Relaxed structures from a DFT study of Sn on Ni's site in NiAl (Pm-3m)

They can include metastable forms and reference structures, such as a clean host or a free molecule. Learned potentials proposed many of the starting structures, and made any amorphous part.

A periodic cell (Al64Ni63Sn), relaxed in PBEsol:
128
Lattice="11.4477 0 0 0 11.4477 0 0 0 11.4477" pbc="T T T"
Sn 0.001 0 0
Ni 2.828 0 -0.001
Ni 5.724 0 -0.001
Ni 8.619 0 -0.001
Ni 0 2.828 -0.001
Ni 2.875 2.875 -0.001
Ni 5.725 2.861 -0.001
Ni 8.574 2.874 -0.001
Ni 0.001 5.724 -0.001
Ni 2.861 5.724 -0.001
Ni 5.724 5.724 -0.001
Ni 8.587 5.724 -0.001
Ni 0.001 8.619 -0.001
Ni 2.875 8.573 -0.001
Ni 5.724 8.587 -0.001
Ni 8.574 8.573 -0.001
Al 4.302 1.429 1.429
Al 7.146 1.429 1.429
Al 1.43 4.302 1.429
Al 4.298 4.298 1.428
Al 7.15 4.298 1.428
Al 10.019 4.302 1.429
Al 1.43 7.146 1.429
Al 4.298 7.15 1.428
Al 7.15 7.15 1.428
Al 10.019 7.146 1.429
Al 4.302 10.018 1.428
Al 7.146 10.018 1.429
Al 1.543 1.543 1.542
Al 9.906 1.542 1.542
Al 1.543 9.905 1.542
Al 9.906 9.905 1.541
Ni 0.001 0 2.827
Ni 2.875 0 2.874
Ni 5.724 0 2.86
Ni 8.573 0 2.873
Ni 0.001 2.875 2.874
Ni 2.916 2.915 2.914
Ni 5.724 2.867 2.866
Ni 8.533 2.915 2.914
Ni 0.001 5.724 2.86
Ni 2.867 5.724 2.866
Ni 5.724 5.724 2.854
Ni 8.581 5.724 2.866
Ni 2.915 8.533 2.914
Ni 8.533 8.533 2.914
Ni 0 8.573 2.874
Ni 5.724 8.581 2.866
Al 1.43 1.429 4.301
Al 4.298 1.429 4.297
Al 7.15 1.429 4.297
Al 10.019 1.429 4.301
Al 1.429 4.298 4.297
Al 4.309 4.309 4.308
Al 7.139 4.309 4.308
Al 10.019 4.298 4.297
Al 1.429 7.15 4.297
Al 4.309 7.139 4.308
Al 7.14 7.139 4.308
Al 10.019 7.15 4.297
Al 1.43 10.018 4.301
Al 4.298 10.019 4.297
Al 7.15 10.019 4.297
Al 10.019 10.018 4.301
Ni 0.001 0 5.723
Ni 2.861 0 5.723
Ni 5.724 0 5.723
Ni 8.587 0 5.723
Ni 0 2.861 5.723
Ni 2.867 2.867 5.723
Ni 5.724 2.854 5.723
Ni 8.581 2.867 5.723
Ni 0 5.724 5.723
Ni 2.855 5.724 5.723
Ni 5.725 5.724 5.723
Ni 8.594 5.724 5.723
Ni 0.001 8.587 5.723
Ni 2.867 8.581 5.723
Ni 5.724 8.593 5.723
Ni 8.581 8.581 5.723
Al 1.43 1.43 7.145
Al 4.298 1.429 7.149
Al 7.15 1.429 7.149
Al 10.019 1.429 7.145
Al 1.429 4.298 7.149
Al 4.309 4.309 7.138
Al 7.14 4.308 7.138
Al 10.019 4.298 7.149
Al 1.429 7.15 7.149
Al 4.309 7.139 7.138
Al 7.14 7.139 7.138
Al 10.019 7.15 7.149
Al 1.43 10.018 7.145
Al 4.298 10.019 7.149
Al 7.15 10.019 7.149
Al 10.019 10.018 7.145
Ni 2.915 2.915 8.532
Ni 8.534 2.914 8.532
Ni 2.915 8.533 8.532
Ni 8.534 8.533 8.532
Ni 0.001 0 8.618
Ni 2.875 0 8.572
Ni 5.725 0 8.586
Ni 8.574 0 8.572
Ni 0 2.874 8.572
Ni 5.724 2.867 8.58
Ni 0.001 5.724 8.586
Ni 2.867 5.724 8.58
Ni 5.724 5.724 8.592
Ni 8.581 5.724 8.58
Ni 0.001 8.573 8.572
Ni 5.724 8.581 8.58
Al 1.543 1.542 9.904
Al 9.906 1.542 9.905
Al 1.543 9.905 9.904
Al 9.906 9.906 9.905
Al 4.302 1.429 10.017
Al 7.146 1.429 10.017
Al 1.43 4.302 10.017
Al 4.299 4.298 10.018
Al 7.15 4.298 10.018
Al 10.019 4.302 10.017
Al 1.43 7.146 10.017
Al 4.298 7.15 10.018
Al 7.15 7.15 10.018
Al 10.019 7.146 10.017
Al 4.302 10.018 10.017
Al 7.146 10.018 10.017
